Relaxed structures from a DFT study of the aqueous equilibrium [Pt(NH3)2(H2O)2]²⁺ ⇌ [Pt(NH3)2(OH)(H2O)]⁺ + H⁺

They can include metastable forms and fragments. Learned potentials proposed many of the starting structures.

A dissolved species (10 H, 2 N, 2 O and 1 Pt atoms, charge +2, singlet), relaxed in B3LYP-D4 in a continuum of water:
15
pbc="F F F"
Pt 0.037 -0.117 0.033
N -1.626 0.994 0.353
H -2.067 1.289 -0.527
H -1.424 1.845 0.892
H -2.328 0.461 0.879
N 0.91 1.414 -0.967
H 0.377 1.679 -1.803
H 0.999 2.254 -0.383
H 1.854 1.157 -1.277
O 1.761 -1.246 -0.312
O -0.882 -1.681 1.07
H 2.197 -1.53 0.511
H 1.58 -2.062 -0.814
H -0.355 -1.99 1.83
H -1.032 -2.467 0.514

A dissolved species with 12 outer waters (34 H, 2 N, 14 O and 1 Pt atoms, charge +2, singlet), relaxed in B3LYP-D4 in a continuum of water:
51
pbc="F F F"
Pt -0.431 0.42 -0.745
N -2.251 1.265 -0.434
H -2.606 1.754 -1.268
H -2.143 1.955 0.326
H -2.95 0.578 -0.139
N 0.106 2.014 -1.899
H -0.698 2.394 -2.422
H 0.484 2.771 -1.321
H 0.834 1.757 -2.577
O 1.487 -0.371 -0.976
O -1.008 -1.178 0.443
H 1.959 -0.263 -0.097
H 1.513 -1.339 -1.233
H -0.457 -1.206 1.283
H -0.934 -2.069 -0.023
O -2.555 2.754 -2.995
H -2.913 3.654 -3.043
H -2.874 2.318 -3.801
O 1.566 -2.839 -1.947
H 2.34 -3.378 -1.723
H 1.659 -2.603 -2.911
O 0.42 -3.106 4.402
H -0.286 -3.751 4.237
H 1.24 -3.619 4.325
O 1.846 -1.925 -4.466
H 2.038 -0.987 -4.222
H 1.021 -1.894 -4.974
O -1.517 0.897 3.495
H -1.394 1.7 2.924
H -1.595 1.222 4.404
O -0.857 -3.436 -0.876
H 0.029 -3.356 -1.307
H -0.808 -4.231 -0.324
O -3.328 -0.784 2.13
H -2.809 -0.17 2.693
H -2.674 -1.065 1.463
O 0.321 -0.957 2.701
H -0.284 -0.291 3.114
H 0.355 -1.734 3.311
O -1.136 2.947 1.754
H -0.16 2.932 1.58
H -1.328 3.835 2.091
O 1.571 2.807 1.379
H 1.905 1.879 1.382
H 1.886 3.185 0.544
O 2.405 0.145 1.432
H 1.728 -0.302 2.008
H 3.276 -0.104 1.777
O 2.388 0.58 -3.434
H 3.291 0.918 -3.537
H 2.323 0.278 -2.503

A dissolved species (9 H, 2 N, 2 O and 1 Pt atoms, charge +1, singlet), relaxed in B3LYP-D4 in a continuum of water:
14
pbc="F F F"
Pt 0.136 -0.297 0.175
N 1.397 1.261 -0.124
H 2.369 0.967 0.02
H 1.217 2.039 0.522
H 1.331 1.637 -1.077
N -1.508 0.934 -0.15
H -1.51 1.335 -1.095
H -1.537 1.723 0.505
H -2.395 0.432 -0.043
O -1.105 -1.947 0.537
O 1.687 -1.52 0.56
H -0.538 -2.733 0.651
H 2.155 -1.677 -0.275
H -1.699 -2.156 -0.206

A dissolved species (9 H, 2 N, 2 O and 1 Pt atoms, charge +1, singlet), relaxed in B3LYP-D4 in a continuum of water:
14
pbc="F F F"
Pt 0.191 -0.157 -0.254
N -0.734 1.606 -0.628
H -1.754 1.527 -0.553
H -0.44 2.35 0.016
H -0.527 1.929 -1.58
N -0.562 -0.181 1.683
H -0.226 -0.988 2.218
H -0.29 0.654 2.214
H -1.587 -0.223 1.704
O 1.197 -1.966 0.085
O 0.914 -0.218 -2.131
H 1.746 -2.17 -0.695
H 1.48 0.558 -2.262
H 0.591 -2.723 0.182

A dissolved species (9 H, 2 N, 2 O and 1 Pt atoms, charge +1, singlet), relaxed in B3LYP-D4 in a continuum of water:
14
pbc="F F F"
Pt -0.052 0.16 -0.093
N 0.983 -0.483 -1.763
H 0.353 -0.732 -2.534
H 1.626 0.23 -2.123
H 1.545 -1.315 -1.557
N -1.095 0.814 1.567
H -0.478 1.012 2.362
H -1.786 0.128 1.889
H -1.604 1.679 1.358
O 0.628 -1.566 0.914
O -0.703 1.8 -1.005
H -0.448 1.777 -1.939
H -0.1 -2.146 1.199
H 1.13 -1.359 1.723

A dissolved species (9 H, 2 N, 2 O and 1 Pt atoms, charge +1, singlet), relaxed in B3LYP-D4 in a continuum of water:
14
pbc="F F F"
Pt -0.186 0.073 -0.023
N 0.022 2.03 -0.641
H 0.333 2.645 0.118
H 0.703 2.126 -1.402
H -0.87 2.4 -0.985
N -0.434 -1.885 0.581
H 0.115 -2.54 0.014
H -1.418 -2.164 0.497
H -0.16 -2.032 1.558
O 1.842 0.081 0.581
O -2.103 0.132 -0.546
H 2.361 -0.631 0.168
H -2.147 -0.188 -1.461
H 1.943 -0.047 1.541

A dissolved species with 12 outer waters (33 H, 2 N, 14 O and 1 Pt atoms, charge +1, singlet), relaxed in B3LYP-D4 in a continuum of water:
50
pbc="F F F"
Pt -0.34 -0.16 0.698
N -0.613 1.827 0.359
H -1.562 1.981 -0.004
H -0.487 2.371 1.223
H 0.054 2.178 -0.343
N -1.287 0.03 2.509
H -1.14 -0.787 3.108
H -0.954 0.863 3.014
H -2.304 0.138 2.353
O -0.085 -2.208 1.039
O 0.562 -0.424 -1.127
H 0.827 -2.438 0.733
H 0.933 0.43 -1.431
H -0.726 -2.679 0.422
O 2.772 0.252 1.594
H 3 -0.62 1.214
H 1.807 0.312 1.4
O 2.418 1.492 4.043
H 2.283 0.864 4.768
H 2.654 0.937 3.265
O -1.244 -1.639 -4.723
H -0.385 -1.876 -4.292
H -1.621 -2.482 -5.017
O -3.263 1.24 -0.985
H -2.865 0.489 -1.494
H -3.947 1.614 -1.561
O 1.062 -2.055 -3.283
H 1.157 -2.964 -2.96
H 0.869 -1.517 -2.475
O 1.53 2.177 -1.662
H 1.679 2.572 -2.533
H 2.391 2.244 -1.177
O -1.909 -3.162 -0.615
H -1.648 -3.908 -1.175
H -1.996 -2.389 -1.229
O -1.96 -0.874 -2.145
H -1.879 -1.099 -3.1
H -1.035 -0.649 -1.863
O 2.429 -2.062 -0.016
H 1.898 -1.442 -0.584
H 2.867 -2.676 -0.622
O -4.046 0.428 1.542
H -4.546 1.159 1.933
H -3.814 0.736 0.633
O 3.756 2.218 -0.077
H 3.474 1.495 0.537
H 4.567 1.89 -0.495
O 0.02 2.608 3.216
H 0.879 2.254 3.552
H -0.227 3.312 3.833
